Relaxed structures from a DFT study of the step SiH2Cl2(g) → SiH2Cl* + Cl* (at the two atoms of one dimer (bare Si and bare Ge)) on otherwise H-covered Si(001)-2×1

They can include metastable forms, forms that only their symmetry keeps from distorting, and reference structures, such as a clean host or a free molecule. Many lattices were held, and may come from another functional. Learned potentials proposed many of the starting structures, and made any amorphous part.

A slab (2 Cl, 1 Ge, 48 H and 112 Si atoms), relaxed in r2SCAN+rVV10 with the first 64 atoms held:
163
Lattice="15.3748 0 0 0 15.3748 0 0 0 23" pbc="T T F"
H 1.922 0.789 4.75
H 5.766 0.789 4.75
H 9.609 0.789 4.75
H 13.453 0.789 4.75
H 1.922 3.055 4.75
H 5.766 3.055 4.75
H 9.609 3.055 4.75
H 13.453 3.055 4.75
H 1.922 4.633 4.75
H 5.766 4.633 4.75
H 9.609 4.633 4.75
H 13.453 4.633 4.75
H 1.922 6.899 4.75
H 5.766 6.899 4.75
H 9.609 6.899 4.75
H 13.453 6.899 4.75
H 1.922 8.476 4.75
H 5.766 8.476 4.75
H 9.609 8.476 4.75
H 13.453 8.476 4.75
H 1.922 10.742 4.75
H 5.766 10.742 4.75
H 9.609 10.742 4.75
H 13.453 10.742 4.75
H 1.922 12.32 4.75
H 5.766 12.32 4.75
H 9.609 12.32 4.75
H 13.453 12.32 4.75
H 1.922 14.586 4.75
H 5.766 14.586 4.75
H 9.609 14.586 4.75
H 13.453 14.586 4.75
Si 1.922 1.922 5.718
Si 5.766 1.922 5.718
Si 9.609 1.922 5.718
Si 13.453 1.922 5.718
Si 1.922 5.766 5.718
Si 5.766 5.766 5.718
Si 9.609 5.766 5.718
Si 13.453 5.766 5.718
Si 1.922 9.609 5.718
Si 5.766 9.609 5.718
Si 9.609 9.609 5.718
Si 13.453 9.609 5.718
Si 1.922 13.453 5.718
Si 5.766 13.453 5.718
Si 9.609 13.453 5.718
Si 13.453 13.453 5.718
Si 0 1.922 7.077
Si 3.844 1.922 7.077
Si 7.687 1.922 7.077
Si 11.531 1.922 7.077
Si 0 5.766 7.077
Si 3.844 5.766 7.077
Si 7.687 5.766 7.077
Si 11.531 5.766 7.077
Si 0 9.609 7.077
Si 3.844 9.609 7.077
Si 7.687 9.609 7.077
Si 11.531 9.609 7.077
Si 0 13.453 7.077
Si 3.844 13.453 7.077
Si 7.687 13.453 7.077
Si 11.531 13.453 7.077
Si 3.877 0 8.434
Si 7.655 0 8.434
Si 11.564 0 8.434
Si 15.343 0 8.433
Si 3.875 3.843 8.433
Si 7.652 3.843 8.432
Si 11.564 3.843 8.433
Si 15.343 3.843 8.433
Si 3.876 7.687 8.433
Si 7.654 7.687 8.433
Si 11.566 7.687 8.432
Si 15.343 7.687 8.433
Si 3.875 11.531 8.433
Si 7.652 11.532 8.432
Si 11.564 11.531 8.433
Si 15.343 11.531 8.433
Si 1.922 0 9.707
Si 9.609 0 9.707
Si 1.922 3.844 9.707
Si 9.607 3.84 9.703
Si 1.922 7.687 9.708
Si 9.611 7.687 9.701
Si 1.922 11.531 9.708
Si 9.607 11.534 9.703
Si 5.766 0 9.876
Si 13.454 0 9.874
Si 5.763 3.842 9.873
Si 13.454 3.842 9.873
Si 5.766 7.687 9.874
Si 13.454 7.687 9.874
Si 5.763 11.533 9.873
Si 13.454 11.533 9.873
Si 1.922 1.922 11.021
Si 9.609 1.922 11.022
Si 1.923 5.766 11.023
Si 9.613 5.765 11.012
Si 1.923 9.609 11.023
Si 9.613 9.61 11.012
Si 1.922 13.453 11.021
Si 9.609 13.453 11.022
Si 5.766 1.922 11.277
Si 13.454 1.921 11.276
Si 5.761 5.764 11.272
Si 13.458 5.763 11.273
Si 5.761 9.611 11.272
Si 13.458 9.611 11.273
Si 5.766 13.453 11.277
Si 13.454 13.453 11.276
Si 0.111 1.922 12.515
Si 3.734 1.922 12.514
Si 7.798 1.923 12.516
Si 11.422 1.918 12.513
Si 11.423 5.747 12.497
Si 0.112 5.765 12.516
Si 3.734 5.766 12.518
Si 7.798 5.752 12.501
Si 0.112 9.61 12.516
Si 3.734 9.609 12.518
Si 7.797 9.623 12.501
Si 11.422 9.628 12.497
Si 0.111 13.453 12.515
Si 3.734 13.453 12.514
Si 7.798 13.451 12.515
Si 11.422 13.457 12.513
Si 0.719 0 13.733
Si 3.126 0 13.732
Si 8.405 0 13.733
Si 10.813 0 13.732
Si 0.719 3.843 13.734
Si 3.127 3.843 13.735
Si 8.41 3.843 13.738
Si 10.817 3.838 13.732
Si 0.721 7.687 13.732
Si 3.129 7.687 13.738
Si 8.372 7.687 13.708
Si 0.719 11.531 13.734
Si 3.127 11.532 13.735
Si 8.41 11.532 13.738
Si 10.817 11.537 13.732
Ge 10.834 7.687 13.781
H 0.184 0 15.126
H 3.661 0 15.126
H 7.872 0 15.126
H 11.349 0 15.125
H 0.182 3.844 15.127
H 3.662 3.843 15.127
H 11.356 3.849 15.124
H 7.87 3.852 15.128
H 0.187 7.687 15.127
H 3.658 7.688 15.132
H 0.182 11.53 15.127
H 3.662 11.532 15.127
H 7.87 11.522 15.128
H 11.356 11.527 15.124
Cl 7.497 7.687 15.592
Si 11.977 7.688 15.868
H 12.821 6.472 15.965
H 12.843 8.89 15.951
Cl 10.713 7.709 17.487

A slab (2 Cl, 1 Ge, 48 H and 112 Si atoms), relaxed in rev-vdW-DF2 with the first 64 atoms held:
163
Lattice="15.3748 0 0 0 15.3748 0 0 0 23" pbc="T T F"
H 1.922 0.789 4.75
H 5.766 0.789 4.75
H 9.609 0.789 4.75
H 13.453 0.789 4.75
H 1.922 3.055 4.75
H 5.766 3.055 4.75
H 9.609 3.055 4.75
H 13.453 3.055 4.75
H 1.922 4.633 4.75
H 5.766 4.633 4.75
H 9.609 4.633 4.75
H 13.453 4.633 4.75
H 1.922 6.899 4.75
H 5.766 6.899 4.75
H 9.609 6.899 4.75
H 13.453 6.899 4.75
H 1.922 8.476 4.75
H 5.766 8.476 4.75
H 9.609 8.476 4.75
H 13.453 8.476 4.75
H 1.922 10.742 4.75
H 5.766 10.742 4.75
H 9.609 10.742 4.75
H 13.453 10.742 4.75
H 1.922 12.32 4.75
H 5.766 12.32 4.75
H 9.609 12.32 4.75
H 13.453 12.32 4.75
H 1.922 14.586 4.75
H 5.766 14.586 4.75
H 9.609 14.586 4.75
H 13.453 14.586 4.75
Si 1.922 1.922 5.718
Si 5.766 1.922 5.718
Si 9.609 1.922 5.718
Si 13.453 1.922 5.718
Si 1.922 5.766 5.718
Si 5.766 5.766 5.718
Si 9.609 5.766 5.718
Si 13.453 5.766 5.718
Si 1.922 9.609 5.718
Si 5.766 9.609 5.718
Si 9.609 9.609 5.718
Si 13.453 9.609 5.718
Si 1.922 13.453 5.718
Si 5.766 13.453 5.718
Si 9.609 13.453 5.718
Si 13.453 13.453 5.718
Si 0 1.922 7.077
Si 3.844 1.922 7.077
Si 7.687 1.922 7.077
Si 11.531 1.922 7.077
Si 0 5.766 7.077
Si 3.844 5.766 7.077
Si 7.687 5.766 7.077
Si 11.531 5.766 7.077
Si 0 9.609 7.077
Si 3.844 9.609 7.077
Si 7.687 9.609 7.077
Si 11.531 9.609 7.077
Si 0 13.453 7.077
Si 3.844 13.453 7.077
Si 7.687 13.453 7.077
Si 11.531 13.453 7.077
Si 3.877 0 8.444
Si 7.655 0 8.444
Si 11.564 0 8.444
Si 15.342 0 8.444
Si 3.875 3.843 8.443
Si 7.652 3.843 8.442
Si 11.563 3.844 8.444
Si 15.343 3.843 8.443
Si 3.876 7.687 8.444
Si 7.654 7.687 8.443
Si 11.566 7.687 8.443
Si 15.343 7.687 8.444
Si 3.875 11.531 8.443
Si 7.652 11.532 8.442
Si 11.563 11.531 8.444
Si 15.343 11.531 8.443
Si 1.922 0 9.728
Si 9.609 0 9.728
Si 1.921 3.844 9.729
Si 9.606 3.84 9.724
Si 1.922 7.687 9.729
Si 9.611 7.687 9.722
Si 1.921 11.53 9.729
Si 9.606 11.534 9.724
Si 5.766 0 9.893
Si 13.454 0 9.892
Si 5.763 3.841 9.89
Si 13.454 3.842 9.891
Si 5.765 7.687 9.892
Si 13.454 7.687 9.893
Si 5.763 11.533 9.89
Si 13.454 11.533 9.891
Si 9.612 5.765 11.044
Si 9.612 9.61 11.044
Si 1.922 1.922 11.052
Si 9.609 1.922 11.054
Si 1.924 5.766 11.054
Si 1.924 9.609 11.055
Si 1.922 13.453 11.052
Si 9.608 13.453 11.053
Si 5.766 1.922 11.303
Si 13.454 1.921 11.301
Si 5.76 5.763 11.297
Si 13.459 5.763 11.299
Si 5.76 9.612 11.298
Si 13.459 9.611 11.3
Si 5.766 13.453 11.303
Si 13.454 13.453 11.301
Si 7.792 5.748 12.539
Si 11.426 5.745 12.537
Si 7.792 9.626 12.539
Si 11.425 9.63 12.537
Si 0.107 1.922 12.553
Si 3.737 1.922 12.553
Si 7.794 1.923 12.555
Si 11.426 1.918 12.552
Si 0.109 5.765 12.556
Si 3.737 5.766 12.558
Si 0.109 9.609 12.556
Si 3.737 9.609 12.558
Si 0.107 13.452 12.553
Si 3.737 13.452 12.553
Si 7.794 13.451 12.555
Si 11.425 13.456 12.552
Si 0.714 0 13.783
Si 3.131 0 13.783
Si 8.401 0 13.784
Si 10.818 0 13.783
Si 0.714 3.843 13.786
Si 3.131 3.843 13.786
Si 8.405 3.841 13.791
Si 10.821 3.837 13.784
Si 0.719 7.687 13.784
Si 3.136 7.687 13.79
Si 8.363 7.687 13.752
Ge 10.837 7.687 13.837
Si 0.714 11.532 13.786
Si 3.131 11.532 13.786
Si 8.405 11.533 13.791
Si 10.822 11.538 13.784
H 0.167 0 15.186
H 3.677 0 15.185
H 7.855 0 15.187
H 11.366 0 15.185
H 0.165 3.844 15.187
H 3.678 3.842 15.189
H 11.371 3.848 15.185
H 7.853 3.851 15.19
H 0.173 7.687 15.187
H 3.679 7.688 15.193
H 0.165 11.53 15.188
H 3.678 11.533 15.189
H 7.853 11.523 15.19
H 11.372 11.527 15.185
Cl 7.458 7.686 15.643
Si 12.006 7.688 15.926
H 12.854 6.46 16.021
H 12.877 8.901 16.005
Cl 10.739 7.711 17.565

A slab (2 Cl, 1 Ge, 48 H and 112 Si atoms), relaxed in PBEsol with the first 64 atoms held:
163
Lattice="15.3748 0 0 0 15.3748 0 0 0 23" pbc="T T F"
H 1.922 0.789 4.75
H 5.766 0.789 4.75
H 9.609 0.789 4.75
H 13.453 0.789 4.75
H 1.922 3.055 4.75
H 5.766 3.055 4.75
H 9.609 3.055 4.75
H 13.453 3.055 4.75
H 1.922 4.633 4.75
H 5.766 4.633 4.75
H 9.609 4.633 4.75
H 13.453 4.633 4.75
H 1.922 6.899 4.75
H 5.766 6.899 4.75
H 9.609 6.899 4.75
H 13.453 6.899 4.75
H 1.922 8.476 4.75
H 5.766 8.476 4.75
H 9.609 8.476 4.75
H 13.453 8.476 4.75
H 1.922 10.742 4.75
H 5.766 10.742 4.75
H 9.609 10.742 4.75
H 13.453 10.742 4.75
H 1.922 12.32 4.75
H 5.766 12.32 4.75
H 9.609 12.32 4.75
H 13.453 12.32 4.75
H 1.922 14.586 4.75
H 5.766 14.586 4.75
H 9.609 14.586 4.75
H 13.453 14.586 4.75
Si 1.922 1.922 5.718
Si 5.766 1.922 5.718
Si 9.609 1.922 5.718
Si 13.453 1.922 5.718
Si 1.922 5.766 5.718
Si 5.766 5.766 5.718
Si 9.609 5.766 5.718
Si 13.453 5.766 5.718
Si 1.922 9.609 5.718
Si 5.766 9.609 5.718
Si 9.609 9.609 5.718
Si 13.453 9.609 5.718
Si 1.922 13.453 5.718
Si 5.766 13.453 5.718
Si 9.609 13.453 5.718
Si 13.453 13.453 5.718
Si 0 1.922 7.077
Si 3.844 1.922 7.077
Si 7.687 1.922 7.077
Si 11.531 1.922 7.077
Si 0 5.766 7.077
Si 3.844 5.766 7.077
Si 7.687 5.766 7.077
Si 11.531 5.766 7.077
Si 0 9.609 7.077
Si 3.844 9.609 7.077
Si 7.687 9.609 7.077
Si 11.531 9.609 7.077
Si 0 13.453 7.077
Si 3.844 13.453 7.077
Si 7.687 13.453 7.077
Si 11.531 13.453 7.077
Si 3.879 0 8.433
Si 7.653 0 8.433
Si 11.566 0 8.433
Si 15.341 0 8.432
Si 3.877 3.843 8.432
Si 7.65 3.843 8.432
Si 11.565 3.844 8.433
Si 15.34 3.843 8.432
Si 3.878 7.687 8.432
Si 7.652 7.687 8.432
Si 11.568 7.687 8.431
Si 15.341 7.687 8.433
Si 3.877 11.531 8.432
Si 7.65 11.531 8.432
Si 11.565 11.531 8.433
Si 15.34 11.531 8.432
Si 1.922 0 9.704
Si 9.609 0 9.704
Si 1.921 3.844 9.704
Si 9.606 3.842 9.703
Si 1.922 7.687 9.704
Si 9.611 7.687 9.7
Si 1.921 11.531 9.704
Si 9.606 11.533 9.703
Si 5.766 0 9.876
Si 13.454 0 9.874
Si 5.763 3.842 9.874
Si 13.454 3.842 9.874
Si 5.766 7.687 9.874
Si 13.454 7.687 9.875
Si 5.763 11.533 9.874
Si 13.454 11.533 9.874
Si 1.922 1.922 11.02
Si 9.609 1.922 11.021
Si 1.923 5.766 11.02
Si 9.613 5.768 11.015
Si 1.924 9.609 11.02
Si 9.613 9.607 11.016
Si 1.922 13.453 11.02
Si 9.609 13.453 11.021
Si 5.766 1.922 11.275
Si 13.455 1.921 11.273
Si 5.761 5.764 11.271
Si 13.458 5.764 11.272
Si 5.761 9.611 11.271
Si 13.458 9.611 11.272
Si 5.766 13.453 11.275
Si 13.455 13.454 11.273
Si 0.11 1.922 12.51
Si 3.734 1.922 12.511
Si 7.797 1.923 12.512
Si 11.424 1.918 12.509
Si 11.424 5.75 12.5
Si 0.111 5.765 12.511
Si 3.734 5.766 12.514
Si 7.795 5.752 12.502
Si 0.111 9.61 12.511
Si 3.734 9.609 12.514
Si 7.795 9.623 12.502
Si 11.424 9.625 12.5
Si 0.11 13.453 12.51
Si 3.734 13.453 12.511
Si 7.797 13.452 12.512
Si 11.424 13.457 12.509
Si 0.722 0 13.725
Si 3.122 0 13.725
Si 8.41 0 13.726
Si 10.809 0 13.725
Si 0.722 3.843 13.726
Si 3.122 3.843 13.727
Si 8.415 3.841 13.73
Si 10.814 3.837 13.724
Si 0.724 7.687 13.724
Si 3.125 7.687 13.73
Si 8.377 7.687 13.71
Si 0.722 11.532 13.726
Si 3.122 11.532 13.727
Si 8.415 11.534 13.731
Si 10.814 11.538 13.724
Ge 10.832 7.688 13.79
H 0.188 0 15.133
H 3.656 0 15.134
H 7.876 0 15.134
H 11.345 0 15.133
H 0.187 3.844 15.133
H 3.656 3.843 15.135
H 7.876 3.848 15.136
H 11.351 3.846 15.132
H 0.185 7.687 15.132
H 3.656 7.688 15.138
H 0.186 11.53 15.133
H 3.656 11.532 15.135
H 7.876 11.525 15.136
H 11.351 11.53 15.132
Cl 7.521 7.687 15.608
Si 11.968 7.688 15.887
H 12.818 6.457 15.982
H 12.844 8.901 15.966
Cl 10.719 7.711 17.524
